Relaxed structures: amorphous Al56Zr39Ti5 oxide

A learned potential made each cell by melting and quenching, and DFT then relaxed it at 0 K.

A cell of the glass, with its volume free (Al20O62Ti2Zr14), relaxed in r2SCAN+rVV10:
98
Lattice="10.4192 0 0 0 10.4192 0 0 0 10.4192" pbc="T T T"
O 10.209 2.574 0.016
Ti 6.029 1.758 0.209
Al 9.243 6.675 0.396
O 1.502 5.787 0.48
O 0.109 7.846 0.624
O 2.75 3.211 0.656
O 2.434 8.836 0.687
Zr 5.989 6.567 0.769
Al 4.144 9.382 0.799
O 9.437 10.134 1.21
Zr 8.783 3.678 1.342
O 6.93 4.674 1.292
O 8.161 1.741 1.625
O 4.42 4.985 1.576
O 1.536 0.874 1.818
O 4.425 7.482 1.871
Zr 0.859 9.499 1.915
O 5.555 2.06 1.973
O 9.392 5.95 2.041
Al 1.98 2.536 2.099
O 0.554 3.759 2.121
Al 0.764 5.515 2.167
O 4.623 10.018 2.431
O 6.841 7.189 2.64
Al 8.526 0.318 2.664
Al 3.663 6.171 2.835
Zr 5.81 3.87 2.903
O 1.935 6.268 3.182
Al 5.47 0.888 3.441
O 3.169 2.74 3.361
O 7.886 3.736 3.382
O 9.381 8.614 3.398
Zr 5.36 8.462 3.518
O 7.018 10.304 3.499
O 9.851 0.618 3.812
Zr 8.472 6.933 3.758
O 1.481 9.077 3.892
O 4.712 5.214 4.006
O 3.844 7.451 4.312
O 5.74 2.388 4.447
O 9.852 5.416 4.439
Ti 10.336 9.649 4.813
Al 8.521 4.287 4.889
Al 2.174 7.722 4.985
O 5.049 10.252 5.006
Al 3.026 2.711 5.064
O 6.646 8.044 5.114
O 7.449 5.673 5.253
O 1.484 3.412 5.57
Al 4.023 5.43 5.612
O 0.351 7.676 5.734
Al 6.742 9.789 5.747
O 2.725 1.216 5.937
O 2.4 6.056 5.928
O 8.631 9.317 5.964
O 4.134 3.716 6.065
Zr 0.552 5.172 6.132
O 9.328 3.504 6.18
O 2.854 8.79 6.266
O 7.34 1.007 6.366
Al 6.597 6.753 6.37
O 0.184 0.234 6.451
Zr 5.894 2.566 6.515
Al 3.911 10.325 6.546
O 4.971 6.232 6.883
Al 8.886 0.426 7.044
Zr 1.06 2.033 7.056
O 5.785 9.358 7.292
O 6.985 3.947 7.39
Zr 9.573 7.928 7.404
O 4.766 1.338 7.508
O 9.583 5.918 7.455
O 7.54 7.412 7.678
O 0.552 3.951 7.947
Al 2.405 8.652 7.937
O 9.44 1.781 8.094
Zr 8.772 3.867 8.269
O 3.089 10.179 8.265
Al 4.06 6.023 8.43
O 8.786 9.729 8.519
O 0.814 8.178 8.574
O 2.119 2.116 8.743
O 3.037 4.691 8.948
O 3.068 7.356 8.935
Al 3.695 1.298 8.984
Zr 6.777 8.913 8.954
O 4.939 2.806 9.629
O 5.253 5.566 9.617
O 7.717 2.784 9.879
Zr 1.275 3.926 9.866
O 6.993 0.283 10.034
Zr 8.971 0.992 10.077
O 9.383 5.019 10.057
Al 1.647 7.471 10.17
O 5.341 8.421 10.249
O 7.722 7.371 10.345
O 4.446 0.547 10.412
Al 4.109 4.214 10.352

A cell of the glass, with its volume free (Al20O62Ti2Zr14), relaxed in r2SCAN+rVV10:
98
Lattice="10.4944 0 0 0 10.4944 0 0 0 10.4944" pbc="T T T"
Al 0.725 5.79 0.067
Zr 8.609 0.984 0.186
O 4.835 5.709 0.294
Al 2.277 8.325 0.376
Zr 5.767 9.258 0.4
Al 1.475 2.605 0.617
O 4.815 0.613 0.784
O 3.963 8.242 0.765
Zr 6.461 4.469 0.915
O 7.328 2.477 1.083
O 4.77 3.086 1.244
O 9.455 10.115 1.234
O 8.105 5.914 1.299
O 1.667 1.016 1.63
O 0.318 6.105 1.679
Al 0.654 10.011 1.654
O 7.023 10.319 1.835
Ti 4.531 6.778 1.886
O 6.108 7.888 1.983
O 1.617 8.527 2.045
O 1.9 3.398 2.226
O 3.016 5.617 2.257
Zr 5.842 1.461 2.372
O 5.585 5.349 2.575
Al 9.214 6.046 2.749
Al 1.314 5.084 2.812
Zr 4.001 3.982 3.128
Zr 7.549 8.718 3.144
O 10.142 4.563 3.313
O 9.316 7.837 3.329
Ti 1.812 1.377 3.399
O 3.771 1.864 3.467
O 3.837 7.703 3.525
O 0.517 10.464 3.451
Al 2.073 7.902 3.605
O 5.963 3.158 3.691
O 7.962 5.659 4.014
O 1.403 6.356 4.147
O 5.775 0.441 4.219
O 0.804 2.425 4.491
Al 10.025 3.647 4.733
O 8.118 9.936 4.672
O 2.735 4.275 4.759
O 6.241 8.269 4.753
Zr 6.785 4.51 4.946
Al 4.816 7.292 4.958
Al 4.369 1.056 5.097
O 5.076 5.575 5.138
O 1.564 8.713 5.114
Zr 10.093 9.483 5.072
O 2.611 0.635 5.203
O 8.499 3.042 5.298
Al 6.509 9.848 5.592
O 10.162 0.682 6.042
Zr 2.161 6.02 6.015
Zr 2.136 2.766 6.095
O 0.457 4.286 6.088
O 3.527 7.676 6.143
Al 2.887 9.455 6.216
O 4.207 2.424 6.275
O 4.699 10.155 6.35
O 6.997 0.696 6.828
Zr 8.726 1.685 6.843
O 9.433 8.644 6.85
O 6.517 3.731 7.057
O 8.472 5.821 7.163
O 0.745 6.426 7.406
O 6.788 8.828 7.388
O 2.555 4.541 7.458
Al 9.614 7.072 7.64
O 1.018 2.355 7.738
Al 5.131 2.876 7.698
O 2.081 10.008 7.657
Al 7.745 4.519 8.02
Al 5.759 10.396 8.031
O 4.752 6.379 8.085
O 8.994 3.258 8.152
Zr 0.339 4.291 8.173
Al 8.392 9.312 8.337
Al 5.727 7.757 8.425
O 9.416 0.359 8.624
O 5.226 1.429 8.704
Zr 1.115 0.575 8.917
O 4.835 9.195 8.986
O 4.498 3.613 9.183
Zr 3.565 5.401 9.246
O 9.041 7.856 9.168
O 9.815 5.564 9.539
O 7.22 10.255 9.534
O 7.224 4.995 9.593
O 2.572 1.781 9.92
O 6.677 7.572 9.899
O 2.056 6.808 10.014
O 1.521 4.256 10.065
Al 8.18 6.525 10.088
Al 4.31 2.001 10.193
O 1.25 9.635 10.369
O 10.382 2.007 10.48

A cell of the glass, with its volume free (Al20O62Ti2Zr14), relaxed in r2SCAN+rVV10:
98
Lattice="10.3795 0 0 0 10.3795 0 0 0 10.3795" pbc="T T T"
O 8.945 6.291 0.093
O 10.085 8.671 0.251
Zr 3.594 0.442 0.494
O 5.58 1.15 0.48
O 6.051 3.694 0.573
Ti 7.316 4.866 0.592
O 8.55 1.113 0.727
O 8.893 3.761 0.659
Al 6.345 8.395 0.761
O 2.167 4.235 0.934
O 1.574 6.831 0.903
O 4.689 9.019 0.908
Al 1.501 2.608 1.083
Al 10.192 7.042 1.061
Al 8.975 9.826 1.055
O 2.109 9.58 1.703
Al 5.629 2.361 1.793
O 2.629 1.54 1.864
Zr 3.139 7.888 1.854
Al 8.88 2.497 1.99
O 4.195 6.094 2.042
O 0.244 1.983 2.22
Al 3.238 4.642 2.309
O 7.204 8.113 2.323
O 7.16 2.455 2.625
O 4.327 3.33 2.649
O 6.991 5.21 2.572
O 9.653 9.677 2.739
O 10.027 6.75 2.771
Zr 1.26 0.412 3.138
O 5.05 0.976 3.113
Zr 5.905 6.743 3.344
O 9.063 3.526 3.527
O 4.603 8.393 3.492
O 2.013 4.822 3.608
O 2.094 7.547 3.597
Al 7.227 3.832 3.778
Zr 8.827 8.062 3.916
Al 0.935 6.286 4.081
Al 4.337 2.257 4.169
Al 4.752 10.055 4.244
O 2.918 9.972 4.321
O 2.464 2.119 4.468
O 5.611 3.441 4.773
O 4.561 6.151 4.765
O 7.113 7.327 4.856
Al 1.965 3.727 5.016
O 0.613 0.467 5.232
Al 9.256 3.665 5.243
O 9.951 6.856 5.197
Zr 3.282 7.795 5.295
O 7.73 4.601 5.366
O 4.447 1.09 5.647
O 0.451 4.247 5.643
Al 4.74 4.708 5.647
O 8.559 9.231 5.591
O 5.614 9.368 5.745
Al 2.473 0.62 5.793
O 1.905 6.422 5.826
O 8.4 2.251 5.96
O 3.276 3.918 6.17
Al 7.065 8.453 6.331
Zr 9.351 0.562 6.527
O 2.651 9.284 6.629
Al 5.577 0.417 6.951
Zr 0.253 6.053 7.033
Zr 7.236 3.73 7.232
O 5.532 4.842 7.158
O 4.245 7.192 7.238
O 2.45 1.506 7.37
O 7.325 0.035 7.491
O 9.134 4.593 7.492
O 10.352 2.036 7.665
O 5.704 2.118 7.762
O 6.767 7.441 7.789
Zr 3.855 2.921 8.058
O 9.357 7.372 8.087
O 0.009 10.03 8.137
Zr 3.397 8.733 8.402
Ti 5.258 6.256 8.545
O 1.478 7.384 8.506
O 4.911 10.079 8.497
Al 1.201 0.996 8.586
O 1.045 4.736 8.582
O 7.996 2.491 8.778
Al 0.117 8.48 8.904
O 3.98 4.773 9.024
O 7.141 5.099 8.952
Al 7.932 6.777 9.033
Zr 9.816 3.384 9.07
Zr 7.024 0.869 9.485
O 2.241 10.079 9.456
Zr 2.341 5.712 9.743
O 3.853 7.166 9.714
O 3.399 2.147 9.77
O 0.784 2.086 9.972
O 6.398 6.844 10.289
O 7.54 9.378 10.331

A cell of the glass, with its volume free (Al22O65TiZr15), relaxed in r2SCAN+rVV10:
103
Lattice="10.6861 0 0 0 10.6861 0 0 0 10.6861" pbc="T T T"
Zr 5.152 9.247 0.03
O 0.658 0.755 0.117
Zr 2.529 6.515 0.116
O 4.2 7.528 0.096
O 7.663 6.851 0.167
O 10.009 8.775 0.307
Al 4.875 2.166 0.388
O 0.38 6.279 0.409
Zr 9.743 2.226 0.475
O 8.443 0.822 0.64
O 8.968 4.288 0.575
O 3.179 1.8 0.813
O 5.867 3.537 0.758
O 3.095 4.926 1.143
O 3.763 9.87 1.518
O 6.339 8.537 1.595
O 0.301 3.309 1.679
O 1.876 7.739 1.684
O 6.787 5.337 1.989
Al 7.352 7.018 1.97
Al 0.137 7.181 2.056
O 5.325 1.73 2.233
O 9.087 6.643 2.335
O 8.449 2.582 2.416
Zr 2.005 4.152 2.557
Zr 9.462 4.595 2.629
Al 2.943 8.746 2.622
Zr 3.64 0.877 2.831
Zr 6.438 3.42 2.779
O 0.565 5.57 2.938
Al 6.528 9.246 3.206
O 7.938 10.16 3.271
Al 8.53 1.039 3.365
O 2.063 2.238 3.422
O 0.097 8.2 3.597
O 5.035 10.03 3.637
O 2.149 10.073 3.582
O 10.304 0.719 3.718
O 6.929 7.555 3.788
Al 0.452 9.868 4.037
O 3.578 7.926 4.05
O 7.915 4.522 4.151
O 2.817 4.797 4.236
O 5.253 3.621 4.305
Al 0.613 2.054 4.399
O 10.176 3.386 4.471
O 7.653 1.822 4.741
O 3.921 1.154 4.944
Zr 7.209 6.187 5.19
Zr 3.249 6.351 5.242
Al 10.643 7.676 5.328
Al 8.628 3.282 5.388
Zr 4.168 9.747 5.442
Al 4.605 2.661 5.585
O 5.247 6.094 5.755
O 9.138 6.922 5.803
O 0.203 9.431 5.761
O 1.344 6.813 6.023
O 0.865 1.469 6.066
O 5.996 9.993 6.155
Al 7.167 0.923 6.309
O 8.421 10.211 6.413
O 8.277 4.54 6.645
O 5.873 2.203 6.735
O 3.288 3.017 6.738
O 3.617 8.176 6.759
O 8.86 2.093 6.882
Al 2.36 1.545 6.983
O 2.992 10.604 6.982
Zr 10.125 0.223 7.097
O 7.014 7.048 7.154
O 3.265 5.519 7.341
Al 8.873 6.359 7.555
Al 1.633 6.199 7.741
Zr 5.004 6.726 7.798
Zr 7.195 9.117 7.775
O 10.6 5.894 7.97
Al 8.559 3.44 8.117
O 6.88 0.542 8.168
Ti 2.632 9.236 8.253
Al 5.86 2.021 8.535
Al 3.081 3.652 8.454
O 8.884 7.973 8.46
O 0.851 9.886 8.458
O 5.317 8.609 8.622
O 2.071 2.026 8.685
O 8.509 5.199 8.947
O 2.163 7.489 8.874
O 9.274 0.147 8.995
O 7.248 2.938 9.191
O 10 3 9.235
O 5.526 5.481 9.183
O 4.456 2.819 9.276
O 1.887 4.821 9.254
O 3.198 10.212 9.677
Zr 10.452 4.949 9.78
Al 7.568 0.456 9.873
O 7.292 9.37 9.938
Al 10.561 10.082 9.992
Al 2.296 1.053 10.168
Al 8.589 8.151 10.202
O 5.763 0.808 10.305
Zr 6.975 4.915 10.462

A cell of the glass, with its volume free (Al20O62Ti2Zr14), relaxed in r2SCAN+rVV10:
98
Lattice="10.3677 0 0 0 10.3677 0 0 0 10.3677" pbc="T T T"
O 3.758 0.501 0.007
Zr 9.62 6.123 0.03
O 2.74 7.732 0.009
O 1.029 3.553 0.386
O 3.88 4.582 0.491
Al 5.502 5.44 0.523
Zr 4.43 8.837 0.508
Al 8.339 8.892 0.559
Al 2.034 0.676 1.024
O 1.104 6.064 1.097
O 10.103 8.219 1.091
Al 1.53 7.779 1.345
O 0.261 1.217 1.428
O 5.46 2.44 1.55
Zr 2.206 4.461 1.628
O 8.745 5.391 1.664
O 2.754 2.106 1.849
O 2.558 9.415 1.76
O 6.012 5.43 2.194
O 5.373 8.347 2.301
O 8.09 9.037 2.295
O 8.017 1.829 2.615
O 3.426 6.962 2.682
Al 9.748 8.554 2.828
O 1.157 7.861 3.11
Al 5.2 6.616 3.188
Zr 9.798 1.792 3.251
Zr 6.229 2.26 3.291
O 5.836 0.227 3.442
Al 6.697 8.988 3.382
Zr 8.2 5.315 3.532
Ti 3.042 8.577 3.532
Al 2.858 2.17 3.626
O 2.378 4.009 3.602
O 10.299 10.071 3.556
O 9.875 3.879 3.75
O 9.379 7.172 3.992
O 2.992 0.173 4.134
O 6.813 7.116 4.051
O 4.427 2.224 4.421
O 1.272 1.959 4.473
O 6.944 3.911 4.472
O 4.496 5.886 4.721
Al 0.7 7.299 4.809
Al 0.95 3.867 4.949
O 4.63 8.604 4.945
O 7.486 9.421 5.016
O 2.119 8.415 5.149
O 1.299 5.721 5.21
Zr 1.1 10.277 5.181
Zr 4.88 0.29 5.263
O 9.358 1.195 5.366
Al 3.029 5.283 5.546
O 6.567 1.578 5.634
Zr 8.134 7.612 5.818
O 8.627 5.661 5.898
Al 4.78 7.133 5.945
O 10.176 8.52 5.994
Al 7.842 0.416 6.096
Al 6.487 3.318 6.113
O 2.493 3.701 6.095
O 10.297 3.522 6.429
O 3.732 1.032 6.812
O 6.253 7.159 6.84
O 5.047 3.758 6.906
O 3.443 6.478 6.898
Al 10.025 1.854 7.019
Al 3.633 2.82 7.037
O 0.965 0.583 7.08
Al 9.093 4.556 7.146
O 7.748 3.388 7.348
O 6.543 10.033 7.492
O 8.76 0.671 7.619
O 8.383 8.255 7.733
O 1.926 8.809 7.778
Zr 10.221 9.186 8.118
Zr 2.914 0.075 8.452
O 1.519 5.136 8.551
Zr 2.302 6.935 8.562
Zr 6.474 8.072 8.638
O 0.092 2.374 8.689
O 2.954 2.609 8.72
O 4.414 8.951 8.711
O 8.921 4.845 8.925
Ti 7.275 0.599 9.008
O 5.932 1.809 8.962
Al 1.39 3.49 9.047
O 0.278 7.409 8.978
Al 7.629 3.523 9.16
O 1.276 0.264 9.749
O 9.097 10.076 9.828
O 8.278 2.076 9.943
O 6.211 4.215 9.877
Al 9.971 1.34 10.117
O 5.333 7.019 10.103
O 7.991 7.363 10.098
Zr 4.62 2.635 10.232
O 6.641 9.589 10.225

A cell of the glass, with its volume free (Al20O62Ti2Zr14), relaxed in r2SCAN+rVV10:
98
Lattice="10.4439 0 0 0 10.4439 0 0 0 10.4439" pbc="T T T"
O 6.519 1.258 0.18
O 2.571 9.644 0.226
Zr 6.676 6.084 0.449
Al 3.938 4.862 0.476
Zr 0.612 6.996 0.501
Al 3.652 8.149 0.549
O 4.115 1.484 0.633
O 8.631 7.166 0.621
O 4.665 6.576 0.684
O 5.466 4.043 0.829
O 9.839 2.897 0.913
Al 0.924 3.86 0.989
O 8.109 4.792 1.064
O 8.802 0.39 1.426
Al 5.793 2.408 1.384
O 2.326 7.211 1.647
Al 10.364 1.331 1.734
Zr 2.941 0.407 1.923
O 1.582 2.389 1.893
O 10.321 8.058 2.042
O 4.162 9.142 2.144
O 3.335 4.736 2.179
O 6.792 7.541 2.155
O 7.4 2.574 2.272
Al 8.58 7.651 2.412
O 0.959 10.434 2.359
O 0.498 4.701 2.62
O 5.505 1.31 2.854
Zr 8.726 3.966 2.852
Al 3.11 6.32 2.914
Al 5.471 8.341 3.04
Zr 7.562 0.734 3.21
O 9.59 1.81 3.415
Al 0.154 9.241 3.392
Zr 2.377 3.482 3.53
O 9.158 6.31 3.566
O 8.704 9.143 3.643
O 3.049 1.458 3.708
O 7.048 4.887 3.69
O 4.554 6.939 3.683
O 6.325 9.547 4.012
Al 0.531 6.196 4.067
Al 4.652 1.803 4.303
O 2.22 5.59 4.259
O 4.397 3.556 4.413
O 0.855 7.952 4.41
Zr 5.443 5.363 4.732
Al 10.408 1.54 4.98
O 9.05 3.904 5.001
O 0.287 10.267 4.958
O 7.347 1.576 5.114
O 1.19 2.847 5.113
O 6.771 7.112 5.231
Al 7.522 8.742 5.174
Zr 8.394 5.892 5.516
O 0.04 5.84 5.753
O 4.737 1.077 5.884
O 8.984 7.97 6.09
Ti 0.253 8.706 6.14
Al 8.024 3.001 6.237
O 6.867 4.553 6.209
O 9.622 2.008 6.53
Al 6.39 0.903 6.563
Zr 0.35 4.029 6.614
O 4.553 5.455 6.595
O 6.974 9.691 6.617
O 1.639 8.006 7.149
Al 3.831 1.143 7.405
O 6.762 2.407 7.417
O 4.487 8.042 7.415
O 1.93 4.958 7.514
O 10.397 10.001 7.52
O 9.059 4.369 7.617
Zr 3.146 6.61 7.717
O 2.375 0.384 7.828
Zr 5.58 4.142 7.851
O 3.877 2.803 7.963
O 5.23 0.412 8.266
Ti 10.396 1.271 8.346
Zr 6.037 8.777 8.263
O 0.986 2.835 8.356
Al 2.555 3.761 8.692
Zr 1.561 9.356 8.909
O 4.089 5.108 9.048
O 7.132 7.237 9.041
O 8.803 1.947 9.173
O 6.971 4.666 9.233
O 10.335 8.103 9.412
O 7.877 9.693 9.363
O 2.497 7.425 9.571
Al 8.59 8.144 9.616
Zr 8.865 3.974 9.698
O 0.391 0.501 9.909
Al 5.077 0.417 10.054
O 5.06 9.086 10.09
Al 8.143 0.701 10.272
O 0.09 5.138 10.309
O 2.393 4.024 10.418
